Relaxed structures from a DFT study of the step N-H* + MoO2Cl2 → N-MoO2Cl* + HCl on AlN(10-10), with one NH2 on each top Al and one H on each top N

They can include metastable forms, forms that only their symmetry keeps from distorting, and reference structures, such as a clean host or a free molecule. Many lattices were held, and may come from another functional. Learned potentials proposed many of the starting structures, and made any amorphous part.

A slab (48 Al, 1 Cl, 35 H, 1 Mo, 60 N and 2 O atoms), relaxed in r2SCAN+rVV10 with the first 72 atoms held:
147
Lattice="10.556 0 0 -4.6852 8.7729 0 0 0 26" pbc="T T F"
H 1.182 0.505 4.75
H 3.919 1.971 4.75
H 6.657 3.428 4.75
H -1.161 4.895 4.75
H 1.577 6.352 4.75
H 4.315 7.818 4.75
H 2.739 0.37 5.226
H 5.476 1.83 5.225
H 8.215 3.294 5.226
H 0.396 4.754 5.226
H 3.135 6.218 5.226
H 5.872 7.679 5.226
N 1.778 0.233 5.52
N 4.515 1.695 5.52
N 7.253 3.156 5.521
N -0.566 4.62 5.52
N 2.173 6.081 5.521
N 4.91 7.544 5.52
H 8.093 1.277 6.415
H 0.274 2.738 6.415
H 3.012 4.201 6.415
H 5.75 5.662 6.415
H -2.068 7.125 6.415
H 0.67 8.586 6.415
Al 1.391 0.721 7.24
Al 4.128 2.183 7.24
Al 6.866 3.645 7.24
Al -0.952 5.107 7.24
Al 1.786 6.569 7.24
Al 4.524 8.031 7.24
N 8.298 0.921 7.358
N 0.48 2.384 7.357
N 3.218 3.846 7.357
N 5.956 5.308 7.357
N -1.863 6.77 7.357
N 0.875 8.232 7.357
Al 6.633 0.752 8.207
N 3.023 0.95 8.173
Al 9.371 2.214 8.207
N 5.761 2.412 8.173
Al 1.553 3.676 8.207
N -2.057 3.875 8.173
Al 4.29 5.138 8.207
N 0.681 5.337 8.173
Al 7.028 6.6 8.207
N 3.418 6.799 8.173
Al -0.79 8.062 8.207
N -4.4 8.261 8.173
Al 0.003 0.001 9.963
N 6.924 0.212 9.982
Al 2.741 1.463 9.963
N -0.894 1.674 9.982
Al 5.479 2.925 9.963
N 1.843 3.136 9.982
Al -2.339 4.387 9.963
N 4.581 4.598 9.982
Al 0.398 5.849 9.963
N -3.237 6.06 9.982
Al 3.136 7.311 9.963
N -0.499 7.522 9.982
Al 5.278 0.001 10.881
N 1.648 0.213 10.866
Al 8.016 1.463 10.881
N 4.386 1.676 10.866
Al 0.198 2.925 10.881
N 7.124 3.138 10.866
Al 2.936 4.387 10.881
N -0.694 4.6 10.866
Al 5.673 5.849 10.881
N 2.043 6.062 10.866
Al -2.145 7.311 10.881
N 4.781 7.524 10.866
Al 1.368 0.732 12.653
N 8.291 0.941 12.668
Al 4.111 2.195 12.653
N 0.471 2.405 12.668
Al 6.848 3.658 12.653
N 3.215 3.868 12.668
Al -0.972 5.118 12.656
N 5.952 5.332 12.671
Al 1.767 6.582 12.654
N -1.868 6.789 12.669
Al 4.504 8.043 12.655
N 0.87 8.253 12.669
N 3.019 0.938 13.543
N 5.759 2.406 13.548
Al 6.648 0.729 13.571
Al 9.378 2.194 13.571
Al 1.565 3.657 13.563
N -2.066 3.873 13.555
Al 4.305 5.12 13.57
N 0.678 5.334 13.551
Al -3.512 6.579 13.576
N 3.411 6.795 13.556
Al -0.776 8.036 13.563
N -4.405 8.252 13.552
Al 10.541 0.024 15.325
Al 2.723 1.493 15.308
Al 5.471 2.959 15.319
N 1.835 3.136 15.343
Al -2.353 4.411 15.337
Al 0.394 5.856 15.332
Al 3.128 7.331 15.334
N 6.909 0.202 15.367
N 9.64 1.663 15.352
N 4.585 4.608 15.355
N -3.232 6.074 15.377
N -0.501 7.512 15.36
N 4.39 1.675 16.142
N 1.661 0.204 16.168
N 7.134 3.12 16.176
N -0.686 4.572 16.155
N 2.065 6.037 16.181
N 4.795 7.508 16.183
Al 5.257 0.003 16.256
Al 8.006 1.437 16.307
Al 0.196 2.89 16.274
Al 2.948 4.346 16.289
Al 5.677 5.831 16.304
Al -2.133 7.315 16.279
H 1.476 0.629 17.091
H 4.206 2.054 17.084
H 6.962 3.487 17.122
H 4.612 7.877 17.127
H -0.728 4.821 17.157
H 1.95 6.301 17.165
N 8.178 0.866 18.023
N 0.424 2.273 17.976
N 3.194 3.746 17.991
N 5.945 5.271 18.019
N -1.923 6.99 18.14
N 0.534 8.379 18.054
H -0.241 1.568 18.281
H 2.513 3.056 18.3
H 5.314 4.538 18.335
H 7.647 0.086 18.4
H -2.404 6.135 18.429
H 5.372 0.431 18.641
H 0.491 2.96 18.72
H 3.263 4.424 18.745
H -2.395 7.737 18.651
H 8.351 1.499 18.794
O -0.003 5.252 18.771
H 6.002 5.933 18.785
Mo 0.095 6.915 19.239
Cl 2.362 6.791 19.958
O -0.684 7.319 20.686

A slab (48 Al, 1 Cl, 35 H, 1 Mo, 60 N and 2 O atoms), relaxed in rev-vdW-DF2 with the first 72 atoms held:
147
Lattice="10.556 0 0 -4.6852 8.7729 0 0 0 26" pbc="T T F"
H 1.182 0.505 4.75
H 3.919 1.971 4.75
H 6.657 3.428 4.75
H -1.161 4.895 4.75
H 1.577 6.352 4.75
H 4.315 7.818 4.75
H 2.739 0.37 5.226
H 5.476 1.83 5.225
H 8.215 3.294 5.226
H 0.396 4.754 5.226
H 3.135 6.218 5.226
H 5.872 7.679 5.226
N 1.778 0.233 5.52
N 4.515 1.695 5.52
N 7.253 3.156 5.521
N -0.566 4.62 5.52
N 2.173 6.081 5.521
N 4.91 7.544 5.52
H 8.093 1.277 6.415
H 0.274 2.738 6.415
H 3.012 4.201 6.415
H 5.75 5.662 6.415
H -2.068 7.125 6.415
H 0.67 8.586 6.415
Al 1.391 0.721 7.24
Al 4.128 2.183 7.24
Al 6.866 3.645 7.24
Al -0.952 5.107 7.24
Al 1.786 6.569 7.24
Al 4.524 8.031 7.24
N 8.298 0.921 7.358
N 0.48 2.384 7.357
N 3.218 3.846 7.357
N 5.956 5.308 7.357
N -1.863 6.77 7.357
N 0.875 8.232 7.357
Al 6.633 0.752 8.207
N 3.023 0.95 8.173
Al 9.371 2.214 8.207
N 5.761 2.412 8.173
Al 1.553 3.676 8.207
N -2.057 3.875 8.173
Al 4.29 5.138 8.207
N 0.681 5.337 8.173
Al 7.028 6.6 8.207
N 3.418 6.799 8.173
Al -0.79 8.062 8.207
N -4.4 8.261 8.173
Al 0.003 0.001 9.963
N 6.924 0.212 9.982
Al 2.741 1.463 9.963
N -0.894 1.674 9.982
Al 5.479 2.925 9.963
N 1.843 3.136 9.982
Al -2.339 4.387 9.963
N 4.581 4.598 9.982
Al 0.398 5.849 9.963
N -3.237 6.06 9.982
Al 3.136 7.311 9.963
N -0.499 7.522 9.982
Al 5.278 0.001 10.881
N 1.648 0.213 10.866
Al 8.016 1.463 10.881
N 4.386 1.676 10.866
Al 0.198 2.925 10.881
N 7.124 3.138 10.866
Al 2.936 4.387 10.881
N -0.694 4.6 10.866
Al 5.673 5.849 10.881
N 2.043 6.062 10.866
Al -2.145 7.311 10.881
N 4.781 7.524 10.866
Al 1.369 0.73 12.667
N 8.29 0.943 12.68
Al 4.112 2.193 12.667
N 0.47 2.407 12.68
Al 6.849 3.657 12.668
N 3.214 3.87 12.68
Al -0.971 5.116 12.671
N 5.952 5.334 12.684
Al 1.769 6.581 12.669
N -1.869 6.791 12.682
Al 4.505 8.041 12.67
N 0.869 8.255 12.682
Al 6.65 0.726 13.6
N 3.019 0.939 13.57
Al 9.379 2.191 13.6
N 5.759 2.407 13.577
Al 1.566 3.654 13.59
N -2.067 3.875 13.587
Al 4.307 5.117 13.598
N 0.677 5.336 13.581
Al -3.51 6.576 13.605
N 3.411 6.796 13.586
Al -0.774 8.032 13.592
N -4.406 8.253 13.581
Al 2.725 1.491 15.345
Al 10.543 0.02 15.365
N 6.907 0.204 15.407
N 9.636 1.664 15.392
Al 5.474 2.956 15.358
N 1.832 3.139 15.382
Al -2.35 4.408 15.381
N 4.582 4.61 15.395
Al 0.396 5.853 15.373
N -3.234 6.077 15.42
Al 3.131 7.327 15.376
N -0.503 7.514 15.401
N 1.659 0.209 16.225
N 4.388 1.678 16.201
N 7.133 3.123 16.238
N -0.685 4.574 16.218
N 2.064 6.04 16.243
N 4.795 7.511 16.245
Al 5.256 0.001 16.313
Al 0.196 2.885 16.33
Al 2.948 4.341 16.346
Al -2.134 7.315 16.338
Al 8.005 1.434 16.365
Al 5.677 5.828 16.363
H 4.201 2.073 17.148
H 1.471 0.647 17.154
H 6.957 3.505 17.189
H -0.728 4.831 17.229
H 1.94 6.318 17.232
H 4.609 7.897 17.193
N 0.434 2.253 18.041
N 8.189 0.851 18.093
N 3.203 3.723 18.056
N 5.952 5.25 18.087
N 0.532 8.373 18.125
N -1.934 6.995 18.216
H -0.243 1.544 18.345
H 2.517 3.022 18.36
H 5.311 4.51 18.398
H 7.653 0.065 18.474
H -2.427 6.134 18.505
H 5.354 0.443 18.708
H -2.413 7.754 18.721
H 0.487 2.953 18.788
H 3.254 4.411 18.816
H 8.34 1.504 18.864
O -0.034 5.234 18.856
H 5.992 5.922 18.858
Mo 0.083 6.911 19.32
Cl 2.361 6.759 20.024
O -0.688 7.335 20.779

A slab (48 Al, 1 Cl, 35 H, 1 Mo, 60 N and 2 O atoms), relaxed in PBEsol with the first 72 atoms held:
147
Lattice="10.556 0 0 -4.6852 8.7729 0 0 0 26" pbc="T T F"
H 1.182 0.505 4.75
H 3.919 1.971 4.75
H 6.657 3.428 4.75
H -1.161 4.895 4.75
H 1.577 6.352 4.75
H 4.315 7.818 4.75
H 2.739 0.37 5.226
H 5.476 1.83 5.225
H 8.215 3.294 5.226
H 0.396 4.754 5.226
H 3.135 6.218 5.226
H 5.872 7.679 5.226
N 1.778 0.233 5.52
N 4.515 1.695 5.52
N 7.253 3.156 5.521
N -0.566 4.62 5.52
N 2.173 6.081 5.521
N 4.91 7.544 5.52
H 8.093 1.277 6.415
H 0.274 2.738 6.415
H 3.012 4.201 6.415
H 5.75 5.662 6.415
H -2.068 7.125 6.415
H 0.67 8.586 6.415
Al 1.391 0.721 7.24
Al 4.128 2.183 7.24
Al 6.866 3.645 7.24
Al -0.952 5.107 7.24
Al 1.786 6.569 7.24
Al 4.524 8.031 7.24
N 8.298 0.921 7.358
N 0.48 2.384 7.357
N 3.218 3.846 7.357
N 5.956 5.308 7.357
N -1.863 6.77 7.357
N 0.875 8.232 7.357
Al 6.633 0.752 8.207
N 3.023 0.95 8.173
Al 9.371 2.214 8.207
N 5.761 2.412 8.173
Al 1.553 3.676 8.207
N -2.057 3.875 8.173
Al 4.29 5.138 8.207
N 0.681 5.337 8.173
Al 7.028 6.6 8.207
N 3.418 6.799 8.173
Al -0.79 8.062 8.207
N -4.4 8.261 8.173
Al 0.003 0.001 9.963
N 6.924 0.212 9.982
Al 2.741 1.463 9.963
N -0.894 1.674 9.982
Al 5.479 2.925 9.963
N 1.843 3.136 9.982
Al -2.339 4.387 9.963
N 4.581 4.598 9.982
Al 0.398 5.849 9.963
N -3.237 6.06 9.982
Al 3.136 7.311 9.963
N -0.499 7.522 9.982
Al 5.278 0.001 10.881
N 1.648 0.213 10.866
Al 8.016 1.463 10.881
N 4.386 1.676 10.866
Al 0.198 2.925 10.881
N 7.124 3.138 10.866
Al 2.936 4.387 10.881
N -0.694 4.6 10.866
Al 5.673 5.849 10.881
N 2.043 6.062 10.866
Al -2.145 7.311 10.881
N 4.781 7.524 10.866
Al 1.369 0.73 12.661
N 8.289 0.942 12.676
Al 4.112 2.193 12.662
N 0.469 2.406 12.675
Al 6.849 3.657 12.663
N 3.214 3.869 12.674
Al -0.971 5.116 12.665
N 5.952 5.333 12.679
Al 1.768 6.581 12.663
N -1.87 6.79 12.677
Al 4.505 8.041 12.664
N 0.869 8.255 12.677
Al 6.648 0.726 13.589
N 3.02 0.938 13.558
Al 9.377 2.192 13.587
N 5.759 2.406 13.566
Al 1.566 3.655 13.575
N -2.067 3.876 13.576
Al 4.306 5.118 13.585
N 0.677 5.336 13.569
Al -3.51 6.575 13.595
N 3.41 6.796 13.575
Al -0.775 8.033 13.58
N -4.405 8.252 13.569
Al 10.542 0.019 15.348
Al 2.726 1.49 15.329
Al 5.476 2.955 15.343
N 6.904 0.205 15.394
N 9.634 1.663 15.373
N 1.833 3.138 15.36
Al -2.349 4.407 15.368
N 4.582 4.61 15.376
Al 0.394 5.853 15.357
N -3.235 6.077 15.406
Al 3.13 7.328 15.36
N -0.505 7.515 15.385
N 1.656 0.214 16.209
N 4.387 1.682 16.188
N 7.133 3.123 16.223
N -0.683 4.573 16.199
N 2.063 6.039 16.223
N 4.794 7.512 16.227
Al 5.251 0.004 16.293
Al 8.005 1.436 16.342
Al 0.197 2.886 16.296
Al 2.947 4.342 16.314
Al 5.674 5.829 16.337
Al -2.138 7.321 16.314
H 1.456 0.677 17.129
H 4.187 2.102 17.127
H 6.938 3.541 17.162
H -0.701 4.826 17.22
H 1.945 6.318 17.214
H 4.598 7.926 17.165
N 0.443 2.236 17.998
N 3.197 3.703 18.016
N 5.943 5.192 18.038
N 8.216 0.812 18.053
N 0.519 8.349 18.097
N -1.943 6.987 18.185
H -0.256 1.536 18.284
H 2.492 3.003 18.291
H 5.253 4.477 18.315
H 7.638 0.044 18.418
H -2.441 6.123 18.46
H 5.336 0.409 18.694
H 0.483 2.938 18.746
H -2.423 7.746 18.69
H 8.365 1.456 18.833
H 3.224 4.385 18.784
O -0.089 5.212 18.809
H 6.016 5.83 18.835
Mo 0.054 6.882 19.267
Cl 2.317 6.695 19.957
O -0.692 7.306 20.728
